Relaxed structures from a DFT study of MeCHO adsorbed on Ru(0001), with a quarter layer of O in hcp hollows (2×2)

They can include metastable forms and reference structures, such as a clean host or a free molecule. Learned potentials proposed many of the starting structures, and made any amorphous part.

A slab (C2H4O5Ru64), relaxed in r2SCAN+rVV10 with the first 32 atoms held:
75
Lattice="10.788 0 0 -5.394 9.3427 0 0 0 28" pbc="T T F"
Ru 0 1.557 5
Ru 2.697 1.557 5
Ru 5.394 1.557 5
Ru 8.091 1.557 5
Ru -1.349 3.893 5
Ru 1.349 3.893 5
Ru 4.045 3.893 5
Ru 6.743 3.893 5
Ru -2.697 6.229 5
Ru 0 6.229 5
Ru 2.697 6.229 5
Ru 5.394 6.229 5
Ru -4.045 8.564 5
Ru -1.349 8.564 5
Ru 1.349 8.564 5
Ru 4.045 8.564 5
Ru 1.349 0.779 7.126
Ru 4.045 0.779 7.126
Ru 6.743 0.779 7.126
Ru 9.44 0.779 7.126
Ru 0 3.114 7.126
Ru 2.697 3.114 7.126
Ru 5.394 3.114 7.126
Ru 8.091 3.114 7.126
Ru -1.349 5.45 7.126
Ru 1.349 5.45 7.126
Ru 4.045 5.45 7.126
Ru 6.743 5.45 7.126
Ru -2.697 7.786 7.126
Ru 0 7.786 7.126
Ru 2.697 7.786 7.126
Ru 5.394 7.786 7.126
Ru 0.006 1.554 9.213
Ru 5.402 1.554 9.214
Ru -2.69 6.223 9.214
Ru 2.705 6.224 9.215
Ru 2.7 1.529 9.27
Ru 8.096 1.528 9.274
Ru -1.321 3.903 9.274
Ru 1.324 3.907 9.27
Ru 4.075 3.903 9.273
Ru 6.718 3.907 9.27
Ru 0.005 6.201 9.27
Ru 5.4 6.198 9.273
Ru -4.019 8.576 9.27
Ru -1.369 8.576 9.267
Ru 1.374 8.574 9.271
Ru 4.021 8.579 9.27
Ru 3.965 0.748 11.347
Ru 2.699 3.115 11.266
Ru 8.09 3.115 11.267
Ru -0.006 7.789 11.305
Ru 5.394 7.784 11.266
Ru -2.71 7.871 11.347
Ru 1.433 0.73 11.363
Ru 6.833 0.74 11.357
Ru 9.366 0.736 11.362
Ru 0 3.2 11.362
Ru 5.394 3.198 11.369
Ru -1.269 5.391 11.357
Ru 1.278 5.393 11.355
Ru 4.133 5.399 11.366
Ru 6.67 5.408 11.369
Ru 2.711 7.875 11.355
O 5.4 1.535 12.505
O 0.008 1.553 12.499
O -2.675 6.235 12.505
O 2.699 6.227 12.485
O 0.094 7.735 13.429
H -1.59 8.703 13.963
C -0.672 8.179 14.279
C -0.404 8.034 15.724
H 0.525 7.498 15.902
H -1.245 7.515 16.192
H -0.367 9.029 16.178

A slab (C2H4O5Ru64), relaxed in r2SCAN+rVV10 with the first 32 atoms held:
75
Lattice="10.788 0 0 -5.394 9.3427 0 0 0 28" pbc="T T F"
Ru 0 1.557 5
Ru 2.697 1.557 5
Ru 5.394 1.557 5
Ru 8.091 1.557 5
Ru -1.349 3.893 5
Ru 1.349 3.893 5
Ru 4.045 3.893 5
Ru 6.743 3.893 5
Ru -2.697 6.229 5
Ru 0 6.229 5
Ru 2.697 6.229 5
Ru 5.394 6.229 5
Ru -4.045 8.564 5
Ru -1.349 8.564 5
Ru 1.349 8.564 5
Ru 4.045 8.564 5
Ru 1.349 0.779 7.126
Ru 4.045 0.779 7.126
Ru 6.743 0.779 7.126
Ru 9.44 0.779 7.126
Ru 0 3.114 7.126
Ru 2.697 3.114 7.126
Ru 5.394 3.114 7.126
Ru 8.091 3.114 7.126
Ru -1.349 5.45 7.126
Ru 1.349 5.45 7.126
Ru 4.045 5.45 7.126
Ru 6.743 5.45 7.126
Ru -2.697 7.786 7.126
Ru 0 7.786 7.126
Ru 2.697 7.786 7.126
Ru 5.394 7.786 7.126
Ru 0.007 1.553 9.216
Ru 5.401 1.552 9.213
Ru -2.688 6.225 9.214
Ru 2.703 6.225 9.214
Ru 2.702 1.528 9.274
Ru 8.096 1.528 9.274
Ru -1.319 3.905 9.273
Ru 1.323 3.908 9.27
Ru 4.074 3.901 9.27
Ru 6.717 3.905 9.266
Ru 0.005 6.199 9.273
Ru 5.399 6.204 9.269
Ru -4.019 8.574 9.271
Ru -1.373 8.578 9.271
Ru 1.376 8.575 9.274
Ru 4.022 8.577 9.268
Ru 2.696 3.116 11.266
Ru 8.092 3.117 11.266
Ru 4.122 5.389 11.348
Ru 6.675 5.394 11.347
Ru -0.001 7.784 11.267
Ru 5.393 7.779 11.305
Ru 1.441 0.741 11.358
Ru 3.972 0.736 11.363
Ru 6.826 0.731 11.363
Ru 9.357 0.746 11.355
Ru 0 3.206 11.365
Ru 5.394 3.201 11.362
Ru -1.267 5.403 11.369
Ru 1.276 5.409 11.369
Ru -2.685 7.873 11.355
Ru 2.686 7.872 11.355
O 0.007 1.549 12.486
O 5.401 1.555 12.499
O -2.707 6.232 12.505
O 2.721 6.233 12.506
O 5.367 7.892 13.43
H 5.36 5.948 13.959
C 5.339 7.004 14.277
C 5.27 7.306 15.721
H 5.261 8.378 15.901
H 4.372 6.839 16.135
H 6.12 6.836 16.225

A slab (C2H4O5Ru64), relaxed in rev-vdW-DF2 with the first 32 atoms held:
75
Lattice="10.8452 0 0 -5.4226 9.3922 0 0 0 28.1484" pbc="T T F"
Ru 0 1.565 5.027
Ru 2.711 1.565 5.027
Ru 5.423 1.565 5.027
Ru 8.134 1.565 5.027
Ru -1.356 3.914 5.027
Ru 1.356 3.914 5.027
Ru 4.066 3.914 5.027
Ru 6.779 3.914 5.027
Ru -2.711 6.262 5.027
Ru 0 6.262 5.027
Ru 2.711 6.262 5.027
Ru 5.423 6.262 5.027
Ru -4.066 8.609 5.027
Ru -1.356 8.609 5.027
Ru 1.356 8.609 5.027
Ru 4.066 8.609 5.027
Ru 1.356 0.783 7.164
Ru 4.066 0.783 7.164
Ru 6.779 0.783 7.164
Ru 9.49 0.783 7.164
Ru 0 3.131 7.164
Ru 2.711 3.131 7.164
Ru 5.423 3.131 7.164
Ru 8.134 3.131 7.164
Ru -1.356 5.479 7.164
Ru 1.356 5.479 7.164
Ru 4.066 5.479 7.164
Ru 6.779 5.479 7.164
Ru -2.711 7.827 7.164
Ru 0 7.827 7.164
Ru 2.711 7.827 7.164
Ru 5.423 7.827 7.164
Ru 2.713 1.539 9.316
Ru 8.137 1.539 9.32
Ru 0.006 1.562 9.264
Ru 5.43 1.563 9.265
Ru -1.331 3.924 9.32
Ru 1.333 3.928 9.317
Ru 4.094 3.924 9.319
Ru 6.756 3.927 9.316
Ru 0.004 6.237 9.318
Ru 5.428 6.233 9.319
Ru -2.705 6.257 9.265
Ru 2.718 6.258 9.266
Ru -4.043 8.621 9.316
Ru -1.375 8.621 9.315
Ru 1.379 8.619 9.319
Ru 4.043 8.623 9.317
Ru 2.713 3.132 11.328
Ru 8.132 3.132 11.329
Ru 5.423 7.825 11.328
Ru 1.437 0.736 11.422
Ru 6.867 0.746 11.416
Ru 9.417 0.742 11.421
Ru 3.987 0.755 11.406
Ru -0.001 3.214 11.421
Ru 5.422 3.213 11.427
Ru -1.279 5.42 11.416
Ru 1.287 5.423 11.414
Ru 4.153 5.429 11.424
Ru 6.707 5.439 11.427
Ru -0.008 7.832 11.372
Ru -2.727 7.91 11.405
Ru 2.726 7.914 11.414
O 5.428 1.545 12.571
O 0.008 1.561 12.566
O -2.69 6.267 12.571
O 2.714 6.26 12.551
O 0.095 7.769 13.494
H -1.596 8.743 14.05
C -0.673 8.209 14.358
C -0.394 8.042 15.804
H 0.543 7.499 15.97
H -1.237 7.511 16.275
H -0.352 9.037 16.279

A slab (C2H4O5Ru64), relaxed in vdW-DF2 with the first 32 atoms held:
75
Lattice="11.1785 0 0 -5.5893 9.6809 0 0 0 29.0136" pbc="T T F"
Ru 0 1.613 5.181
Ru 2.795 1.613 5.181
Ru 5.589 1.613 5.181
Ru 8.384 1.613 5.181
Ru -1.398 4.034 5.181
Ru 1.398 4.034 5.181
Ru 4.191 4.034 5.181
Ru 6.987 4.034 5.181
Ru -2.795 6.455 5.181
Ru 0 6.455 5.181
Ru 2.795 6.455 5.181
Ru 5.589 6.455 5.181
Ru -4.191 8.874 5.181
Ru -1.398 8.874 5.181
Ru 1.398 8.874 5.181
Ru 4.191 8.874 5.181
Ru 1.398 0.807 7.384
Ru 4.191 0.807 7.384
Ru 6.987 0.807 7.384
Ru 9.782 0.807 7.384
Ru 0 3.227 7.384
Ru 2.795 3.227 7.384
Ru 5.589 3.227 7.384
Ru 8.384 3.227 7.384
Ru -1.398 5.647 7.384
Ru 1.398 5.647 7.384
Ru 4.191 5.647 7.384
Ru 6.987 5.647 7.384
Ru -2.795 8.068 7.384
Ru 0 8.068 7.384
Ru 2.795 8.068 7.384
Ru 5.589 8.068 7.384
Ru 0.005 1.611 9.54
Ru 5.596 1.611 9.541
Ru -2.789 6.449 9.541
Ru 2.801 6.451 9.543
Ru 2.797 1.581 9.606
Ru 8.387 1.581 9.61
Ru -1.367 4.048 9.61
Ru 4.225 4.047 9.609
Ru 1.369 4.052 9.605
Ru 6.958 4.05 9.605
Ru 0.004 6.426 9.611
Ru 5.595 6.419 9.608
Ru -4.163 8.889 9.606
Ru -1.42 8.888 9.606
Ru 1.424 8.886 9.611
Ru 4.163 8.89 9.606
Ru 2.796 3.228 11.667
Ru 8.382 3.229 11.668
Ru -0.008 8.073 11.717
Ru 5.589 8.066 11.667
Ru 1.492 0.753 11.777
Ru 4.096 0.771 11.761
Ru 7.091 0.763 11.772
Ru 9.696 0.759 11.776
Ru -0.001 3.325 11.776
Ru 5.589 3.326 11.783
Ru -1.307 5.579 11.772
Ru 1.316 5.582 11.768
Ru 4.294 5.589 11.78
Ru 6.901 5.598 11.783
Ru -2.811 8.168 11.761
Ru 2.811 8.171 11.768
O 0.008 1.609 12.911
O 5.594 1.592 12.914
O -2.774 6.461 12.914
O 2.799 6.452 12.892
O 0.116 8.005 13.938
H -1.553 8.962 14.567
C -0.626 8.432 14.831
C -0.308 8.255 16.281
H 0.63 7.722 16.416
H -1.128 7.712 16.763
H -0.26 9.239 16.76
